Relaxed crystal structures

Yb3InP (P4/mmm), relaxed in r2SCAN:
{"group": "P4/mmm", "cell": {"a": 3.96, "c": 8.864}, "sites": [["Yb", "1a", 0, 0, 0], ["P", "1c", 0.5, 0.5, 0], ["Yb", "2h", 0.5, 0.5, 0.3098], ["In", "1b", 0, 0, 0.5]]}

Ac3InN (Pm-3m), relaxed in PBEsol:
{"group": "Pm-3m", "cell": {"a": 5.277}, "sites": [["Ac", "3c", 0, 0.5, 0.5], ["In", "1a", 0, 0, 0], ["N", "1b", 0.5, 0.5, 0.5]]}
